Relaxed structures from a DFT study of Co on Nb's site at the top of the slip by 1/2[1-11] on (110) in Nb (Im-3m)

They can include metastable forms and reference structures, such as a clean host or a free molecule. Learned potentials proposed many of the starting structures, and made any amorphous part.

A guest at one site (CoNb107, net moment 0.3 μB), relaxed in r2SCAN with the slip held:
108
Lattice="7.6295 -5.3949 0 1.9074 10.7897 0 -1.4305 0 21.1812" pbc="T T T"
Nb 5.79 -4.044 1.078
Nb 7.65 -1.413 1.077
Nb 1.886 -1.285 1.08
Nb 4.768 -1.348 1.081
Co 0.955 1.349 1.083
Nb 3.747 1.349 1.078
Nb 6.67 1.342 1.081
Nb 2.861 4.048 1.082
Nb 5.722 4.046 1.079
Nb 8.583 4.043 1.079
Nb 1.907 6.743 1.078
Nb 4.774 6.75 1.08
Nb 3.814 -2.697 3.391
Nb 6.674 -2.697 3.411
Nb 0.019 0.031 3.357
Nb 2.86 0.001 3.412
Nb 5.721 -0.001 3.391
Nb 1.889 2.668 3.36
Nb 4.769 2.694 3.406
Nb 7.64 2.708 3.41
Nb 0.951 5.391 3.406
Nb 3.807 5.383 3.41
Nb 6.677 5.396 3.405
Nb 2.864 8.096 3.406
Nb 5.733 -4.055 5.714
Nb 7.64 -1.355 5.716
Nb 1.896 -1.342 5.717
Nb 4.767 -1.35 5.738
Nb 6.675 1.344 5.719
Nb 0.952 1.35 5.715
Nb 3.804 1.359 5.714
Nb 2.86 4.045 5.726
Nb 5.723 4.045 5.728
Nb 8.585 4.049 5.726
Nb 1.908 6.744 5.726
Nb 4.77 6.746 5.719
Nb 3.815 -2.695 8.079
Nb 6.679 -2.701 8.069
Nb -0.001 -0.004 8.077
Nb 2.861 0.004 8.067
Nb 5.721 -0.006 8.08
Nb 1.908 2.704 8.078
Nb 4.768 2.697 8.073
Nb 7.628 2.697 8.073
Nb 0.95 5.399 8.073
Nb 3.814 5.396 8.074
Nb 6.677 5.392 8.073
Nb 2.863 8.092 8.072
Nb 5.246 -2.695 10.58
Nb 1.432 -0.002 10.581
Nb 4.287 -0.001 10.582
Nb 7.151 0.002 10.582
Nb 0.475 2.697 10.584
Nb 3.339 2.698 10.582
Nb 6.199 2.699 10.583
Nb 2.387 5.394 10.583
Nb 5.247 5.396 10.582
Nb 8.106 5.395 10.586
Nb 1.431 8.09 10.581
Nb 4.293 8.091 10.582
Nb 3.337 -1.348 12.935
Nb 6.199 -1.349 12.934
Nb -0.476 1.349 12.936
Nb 5.242 1.348 12.937
Nb 2.38 1.351 12.933
Nb 1.431 4.048 12.934
Nb 4.292 4.047 12.933
Nb 7.154 4.044 12.935
Nb 0.477 6.741 12.932
Nb 3.341 6.744 12.936
Nb 6.204 6.743 12.935
Nb 2.383 9.441 12.934
Nb 5.246 -2.697 15.264
Nb 1.43 -0.002 15.263
Nb 4.291 0.002 15.252
Nb 7.15 0 15.26
Nb 0.48 2.701 15.255
Nb 3.337 2.699 15.26
Nb 6.199 2.7 15.26
Nb 2.384 5.394 15.26
Nb 5.246 5.398 15.26
Nb 8.106 5.391 15.257
Nb 1.431 8.09 15.26
Nb 4.291 8.09 15.253
Nb 6.213 -1.354 17.618
Nb 3.34 -1.348 17.589
Nb -0.474 1.346 17.614
Nb 5.239 1.346 17.612
Nb 2.372 1.358 17.619
Nb 1.428 4.043 17.606
Nb 4.289 4.047 17.604
Nb 7.153 4.048 17.606
Nb 0.475 6.742 17.603
Nb 3.342 6.75 17.611
Nb 6.213 6.734 17.616
Nb 2.373 9.445 17.617
Nb 5.243 -2.696 19.935
Nb 1.434 -0.004 19.939
Nb 7.15 -0.002 19.943
Nb 3.337 2.696 19.944
Nb 6.206 2.711 19.938
Nb 2.375 5.384 19.939
Nb 5.247 5.398 19.942
Nb 1.432 8.094 19.941
Nb 4.291 0.001 19.96
Nb 0.455 2.663 19.994
Nb 8.129 5.426 19.992
Nb 4.292 8.092 19.96

A guest at one site (CoNb107, net moment 0.8 μB), relaxed in r2SCAN with the slip held:
108
Lattice="7.6295 -5.3949 0 1.9074 10.7897 0 -1.4305 0 21.1812" pbc="T T T"
Nb 5.72 -4.046 1.076
Nb 1.917 -1.351 1.076
Nb 4.774 -1.355 1.074
Nb 7.631 -1.356 1.094
Nb 0.965 1.344 1.071
Nb 3.822 1.345 1.101
Nb 6.674 1.35 1.113
Nb 2.857 4.048 1.113
Nb 8.58 4.047 1.081
Nb 5.712 4.058 1.112
Nb 1.902 6.745 1.105
Nb 4.761 6.751 1.085
Nb 3.817 -2.7 3.41
Nb 6.707 -2.715 3.435
Nb 0.006 -0.003 3.411
Nb 2.869 0.008 3.43
Nb 1.918 2.699 3.439
Nb 7.615 2.699 3.442
Nb 6.675 5.386 3.434
Nb 2.836 8.104 3.442
Nb 5.734 -0.018 3.456
Nb 4.764 2.701 3.466
Nb 0.948 5.397 3.45
Nb 3.797 5.415 3.462
Nb 5.719 -4.033 5.724
Nb 1.926 -1.368 5.727
Nb 4.8 -1.366 5.77
Nb 7.65 -1.368 5.772
Nb 0.968 1.307 5.769
Nb 3.838 1.343 5.778
Nb 6.679 1.344 5.788
Nb 2.846 4.059 5.79
Nb 5.693 4.054 5.783
Nb 8.574 4.086 5.772
Nb 1.879 6.767 5.779
Nb 4.741 6.755 5.779
Co 0.006 -0.002 7.897
Nb 2.83 0.009 8.037
Nb 6.713 5.374 8.036
Nb 6.77 -2.916 8.09
Nb 3.823 -2.704 8.068
Nb 5.741 -0.113 8.133
Nb 1.936 2.711 8.121
Nb 4.76 2.702 8.125
Nb 7.599 2.686 8.121
Nb 0.948 5.398 8.148
Nb 3.783 5.518 8.136
Nb 2.775 8.312 8.089
Nb 1.351 0.023 10.425
Nb 8.19 5.367 10.423
Nb 5.255 -2.662 10.523
Nb 4.284 8.068 10.519
Nb 4.233 0.022 10.556
Nb 7.121 0.051 10.632
Nb 3.331 2.689 10.623
Nb 6.203 2.712 10.62
Nb 0.451 2.778 10.606
Nb 2.413 5.334 10.635
Nb 5.306 5.387 10.553
Nb 1.454 7.996 10.602
Nb 3.324 -1.353 12.893
Nb 6.171 -1.335 12.927
Nb -0.491 1.344 12.862
Nb 2.362 1.332 12.907
Nb 1.423 4.039 12.939
Nb 7.174 4.061 12.898
Nb 0.484 6.747 12.939
Nb 3.366 6.732 12.924
Nb 6.213 6.752 12.889
Nb 2.395 9.442 12.86
Nb 5.23 1.356 12.952
Nb 4.311 4.042 12.95
Nb 5.245 -2.697 15.214
Nb 1.423 0.004 15.209
Nb 4.277 0.007 15.24
Nb 0.474 2.7 15.235
Nb 5.259 5.39 15.235
Nb 8.115 5.391 15.204
Nb 1.436 8.088 15.231
Nb 4.29 8.092 15.212
Nb 7.143 0.003 15.264
Nb 3.339 2.698 15.271
Nb 6.199 2.697 15.263
Nb 2.391 5.39 15.264
Nb 3.334 -1.346 17.569
Nb 6.194 -1.344 17.59
Nb -0.475 1.349 17.566
Nb 2.377 1.356 17.591
Nb 5.241 1.352 17.618
Nb 1.426 4.05 17.607
Nb 4.291 4.045 17.614
Nb 7.158 4.038 17.585
Nb 0.479 6.74 17.602
Nb 3.343 6.742 17.588
Nb 6.206 6.739 17.565
Nb 2.389 9.437 17.56
Nb 5.25 -2.706 19.909
Nb 1.434 -0.001 19.911
Nb 4.288 -0.002 19.941
Nb 7.144 0.002 19.945
Nb 0.476 2.698 19.931
Nb 6.195 2.699 19.947
Nb 5.25 5.394 19.927
Nb 8.113 5.39 19.903
Nb 1.432 8.096 19.923
Nb 4.297 8.091 19.908
Nb 3.333 2.702 19.953
Nb 2.38 5.401 19.951

A guest at one site (CoNb107, net moment 0.7 μB), relaxed in r2SCAN with the slip held:
108
Lattice="7.6295 -5.3949 0 1.9074 10.7897 0 -1.4305 0 21.1812" pbc="T T T"
Nb 5.734 -4.058 1.105
Nb 7.642 -1.354 1.102
Nb 1.897 -1.342 1.104
Nb 4.768 -1.35 1.07
Nb 0.956 1.348 1.096
Nb 6.672 1.344 1.098
Nb 3.804 1.36 1.103
Nb 2.858 4.046 1.091
Nb 5.72 4.047 1.094
Nb 8.584 4.046 1.092
Nb 1.907 6.743 1.089
Nb 4.772 6.75 1.098
Nb 6.673 -2.7 3.424
Nb 2.863 0.002 3.426
Nb 4.768 2.698 3.439
Nb 7.64 2.707 3.436
Nb 0.953 5.391 3.437
Nb 3.805 5.385 3.435
Nb 6.676 5.395 3.438
Nb 2.863 8.097 3.437
Nb 3.815 -2.696 3.451
Nb 0.022 0.032 3.475
Nb 5.722 -0.001 3.45
Nb 1.885 2.664 3.474
Nb 5.778 -4.049 5.74
Nb 7.647 -1.416 5.738
Nb 1.889 -1.281 5.74
Nb 4.768 -1.348 5.744
Co 0.957 1.35 5.73
Nb 6.677 1.341 5.74
Nb 3.759 1.353 5.737
Nb 2.856 4.042 5.745
Nb 5.722 4.046 5.748
Nb 8.587 4.049 5.745
Nb 1.908 6.743 5.743
Nb 4.767 6.75 5.741
Nb 0.026 0.016 8.015
Nb 1.883 2.681 8.022
Nb 3.806 -2.693 8.054
Nb 6.673 -2.699 8.079
Nb 2.864 0 8.078
Nb 5.732 -0.003 8.052
Nb 4.767 2.689 8.074
Nb 7.64 2.707 8.076
Nb 0.953 5.384 8.078
Nb 3.803 5.386 8.078
Nb 6.676 5.403 8.074
Nb 2.862 8.103 8.077
Nb 5.237 -2.698 10.58
Nb 1.426 -0.006 10.551
Nb 4.298 0.003 10.577
Nb 7.145 0.01 10.573
Nb 0.479 2.702 10.553
Nb 3.332 2.692 10.561
Nb 6.2 2.705 10.576
Nb 2.38 5.387 10.584
Nb 5.247 5.392 10.576
Nb 8.117 5.401 10.557
Nb 1.434 8.093 10.584
Nb 4.295 8.083 10.573
Nb 3.335 -1.346 12.922
Nb 6.198 -1.348 12.923
Nb -0.474 1.348 12.918
Nb 2.379 1.35 12.919
Nb 5.24 1.352 12.922
Nb 1.43 4.043 12.917
Nb 4.292 4.048 12.926
Nb 7.157 4.044 12.922
Nb 0.477 6.74 12.925
Nb 3.34 6.743 12.925
Nb 6.204 6.743 12.923
Nb 2.384 9.441 12.92
Nb 5.246 -2.698 15.242
Nb 1.431 -0.001 15.241
Nb 4.287 0 15.244
Nb 7.149 0.002 15.243
Nb 0.476 2.699 15.243
Nb 3.338 2.701 15.244
Nb 6.198 2.697 15.246
Nb 2.385 5.396 15.245
Nb 5.248 5.395 15.245
Nb 8.108 5.394 15.245
Nb 1.43 8.089 15.245
Nb 4.294 8.092 15.247
Nb 6.199 -1.351 17.591
Nb 3.338 -1.347 17.596
Nb -0.477 1.348 17.595
Nb 5.243 1.348 17.597
Nb 2.379 1.352 17.591
Nb 4.291 4.047 17.594
Nb 7.154 4.041 17.595
Nb 1.43 4.05 17.592
Nb 0.477 6.743 17.591
Nb 3.34 6.745 17.599
Nb 6.204 6.741 17.594
Nb 2.385 9.441 17.594
Nb 5.246 -2.699 19.942
Nb 1.433 0 19.942
Nb 4.293 0.002 19.93
Nb 7.149 -0.002 19.936
Nb 0.479 2.701 19.93
Nb 3.336 2.699 19.937
Nb 6.199 2.697 19.94
Nb 2.383 5.396 19.938
Nb 5.247 5.396 19.938
Nb 8.106 5.39 19.931
Nb 1.43 8.093 19.938
Nb 4.292 8.09 19.931

A guest at one site (CoNb107, net moment 0.5 μB), relaxed in r2SCAN with the slip held:
108
Lattice="7.6295 -5.3949 0 1.9074 10.7897 0 -1.4305 0 21.1812" pbc="T T T"
Nb 5.723 -4.047 1.085
Nb 1.909 -1.351 1.087
Nb 4.772 -1.351 1.109
Nb 7.63 -1.352 1.097
Nb 0.936 1.315 1.144
Nb 3.816 1.345 1.098
Nb 6.683 1.362 1.093
Nb 2.851 4.035 1.094
Nb 5.719 4.051 1.098
Nb 8.599 4.078 1.142
Nb 1.907 6.748 1.097
Nb 4.768 6.746 1.109
Nb 6.701 -2.765 3.419
Nb 3.816 -2.699 3.417
Co -0.001 0 3.418
Nb 2.8 -0.002 3.418
Nb 5.719 -0.01 3.423
Nb 1.912 2.699 3.425
Nb 4.768 2.698 3.427
Nb 7.625 2.697 3.423
Nb 0.953 5.395 3.425
Nb 3.817 5.405 3.421
Nb 6.738 5.396 3.418
Nb 2.838 8.16 3.419
Nb 5.725 -4.043 5.724
Nb 1.907 -1.352 5.727
Nb 4.775 -1.353 5.707
Nb 7.632 -1.354 5.726
Nb 0.939 1.316 5.678
Nb 3.815 1.343 5.727
Nb 6.683 1.361 5.731
Nb 2.851 4.035 5.732
Nb 5.72 4.052 5.725
Nb 8.6 4.08 5.678
Nb 4.763 6.746 5.705
Nb 1.903 6.75 5.725
Nb 3.813 -2.699 8.075
Nb 6.693 -2.702 8.062
Nb 0.002 -0.002 8.061
Nb 2.853 -0.003 8.057
Nb 5.723 -0.006 8.068
Nb 1.911 2.693 8.076
Nb 4.77 2.699 8.074
Nb 7.626 2.706 8.074
Nb 0.953 5.395 8.078
Nb 3.814 5.401 8.067
Nb 6.686 5.399 8.055
Nb 2.841 8.093 8.061
Nb 5.247 -2.696 10.571
Nb 1.427 0.002 10.575
Nb 4.288 0.002 10.572
Nb 7.149 0 10.581
Nb 0.476 2.701 10.576
Nb 3.339 2.698 10.58
Nb 6.2 2.694 10.579
Nb 2.387 5.395 10.58
Nb 5.249 5.392 10.572
Nb 8.107 5.394 10.573
Nb 1.431 8.091 10.577
Nb 4.292 8.091 10.569
Nb 3.338 -1.35 12.927
Nb 6.196 -1.348 12.928
Nb -0.479 1.349 12.927
Nb 2.384 1.348 12.926
Nb 5.245 1.348 12.93
Nb 1.431 4.045 12.931
Nb 4.291 4.048 12.929
Nb 7.153 4.047 12.93
Nb 0.478 6.742 12.93
Nb 3.341 6.745 12.928
Nb 6.198 6.744 12.927
Nb 2.386 9.441 12.924
Nb 5.245 -2.699 15.249
Nb 1.428 0.002 15.248
Nb 0.477 2.7 15.25
Nb 8.107 5.394 15.249
Nb 1.43 8.094 15.249
Nb 4.289 -0.001 15.254
Nb 7.151 0 15.251
Nb 3.338 2.698 15.25
Nb 6.2 2.695 15.252
Nb 2.386 5.395 15.255
Nb 5.249 5.393 15.25
Nb 4.292 8.092 15.251
Nb 3.339 -1.347 17.596
Nb 6.198 -1.35 17.605
Nb 2.384 1.346 17.603
Nb -0.475 1.351 17.597
Nb 5.247 1.35 17.607
Nb 1.43 4.044 17.607
Nb 4.292 4.048 17.605
Nb 7.152 4.045 17.599
Nb 0.478 6.744 17.604
Nb 3.335 6.742 17.597
Nb 6.198 6.745 17.606
Nb 2.385 9.439 17.607
Nb 4.289 -0.004 19.949
Nb 7.15 0.001 19.941
Nb 0.476 2.691 19.942
Nb 3.335 2.697 19.939
Nb 6.198 2.704 19.941
Nb 2.385 5.4 19.948
Nb 8.108 5.394 19.947
Nb 4.294 8.091 19.923
Nb 5.261 -2.705 19.951
Nb 1.42 0.008 19.951
Nb 5.257 5.386 19.951
Nb 1.418 8.1 19.951

A guest at one site (CoNb107, net moment 0.2 μB), relaxed in r2SCAN with the slip held:
108
Lattice="7.6295 -5.3949 0 1.9074 10.7897 0 -1.4305 0 21.1812" pbc="T T T"
Nb 1.929 -1.317 1.014
Nb 7.629 -1.35 1.049
Nb 3.796 1.316 1.016
Nb 5.723 -4.045 1.05
Nb 4.772 -1.351 1.071
Nb 6.674 1.345 1.063
Nb 0.952 1.351 1.068
Nb 2.858 4.042 1.062
Nb 5.713 4.034 1.067
Nb 8.583 4.049 1.062
Nb 4.77 6.748 1.064
Nb 1.914 6.755 1.067
Nb 3.802 -2.692 3.398
Nb 6.675 -2.698 3.427
Nb 0.011 -0.008 3.397
Nb 2.861 -0.001 3.399
Nb 5.712 0.009 3.397
Nb 1.918 2.691 3.397
Nb 4.767 2.694 3.406
Nb 7.631 2.697 3.41
Nb 0.951 5.392 3.404
Nb 3.815 5.395 3.408
Nb 6.678 5.397 3.403
Nb 2.863 8.097 3.406
Nb 5.721 -4.049 5.735
Nb 4.767 -1.35 5.724
Nb 1.907 -1.35 5.732
Nb 7.63 -1.347 5.734
Nb 0.954 1.35 5.724
Nb 3.815 1.349 5.731
Nb 6.675 1.347 5.727
Nb 2.861 4.045 5.727
Nb 5.721 4.045 5.725
Nb 8.585 4.048 5.728
Nb 1.909 6.746 5.726
Nb 4.77 6.745 5.727
Nb 3.814 -2.697 8.082
Nb 6.676 -2.698 8.081
Nb 0.003 0 8.082
Nb 2.862 0.001 8.082
Nb 5.72 0.001 8.081
Nb 1.908 2.698 8.082
Nb 4.769 2.697 8.08
Nb 7.629 2.697 8.082
Nb 0.952 5.393 8.079
Nb 3.815 5.393 8.083
Nb 6.677 5.396 8.08
Nb 2.86 8.091 8.082
Nb 5.245 -2.697 10.59
Nb 1.43 -0.001 10.589
Nb 4.289 0 10.589
Nb 7.152 -0.001 10.591
Nb 0.477 2.697 10.589
Nb 3.339 2.698 10.589
Nb 6.2 2.698 10.588
Nb 2.384 5.397 10.588
Nb 5.247 5.396 10.592
Nb 8.109 5.394 10.59
Nb 1.43 8.093 10.591
Nb 4.291 8.091 10.589
Nb 3.338 -1.35 12.947
Nb 6.2 -1.346 12.935
Nb 2.385 1.35 12.939
Nb 5.244 1.347 12.943
Nb -0.476 1.35 12.947
Nb 1.429 4.045 12.944
Nb 4.29 4.044 12.944
Nb 7.154 4.048 12.944
Nb 0.478 6.745 12.946
Nb 3.338 6.744 12.944
Nb 6.198 6.742 12.937
Nb 2.384 9.44 12.94
Nb 5.246 -2.697 15.244
Nb 1.431 0.001 15.272
Nb 4.281 0.008 15.274
Nb 7.15 -0.003 15.268
Nb 0.49 2.692 15.273
Nb 3.336 2.693 15.265
Nb 6.197 2.697 15.261
Nb 2.384 5.395 15.263
Nb 5.248 5.398 15.267
Nb 8.117 5.386 15.274
Nb 1.431 8.096 15.265
Nb 4.281 8.098 15.274
Nb 3.339 -1.351 17.603
Nb 6.198 -1.35 17.621
Nb 5.245 1.346 17.609
Nb -0.48 1.351 17.6
Nb 1.429 4.042 17.607
Nb 4.285 4.035 17.604
Nb 7.154 4.05 17.608
Nb 3.341 6.747 17.608
Nb 6.2 6.745 17.622
Nb 0.486 6.755 17.604
Nb 2.363 1.317 17.657
Nb 2.403 9.474 17.655
Nb 5.245 -2.697 19.926
Co 1.431 0 19.926
Nb 4.227 -0.001 19.924
Nb 7.146 -0.01 19.925
Nb 0.5 2.635 19.926
Nb 3.341 2.7 19.926
Nb 6.199 2.697 19.926
Nb 2.384 5.395 19.926
Nb 5.251 5.405 19.927
Nb 8.171 5.396 19.928
Nb 1.427 8.09 19.926
Nb 4.268 8.154 19.926
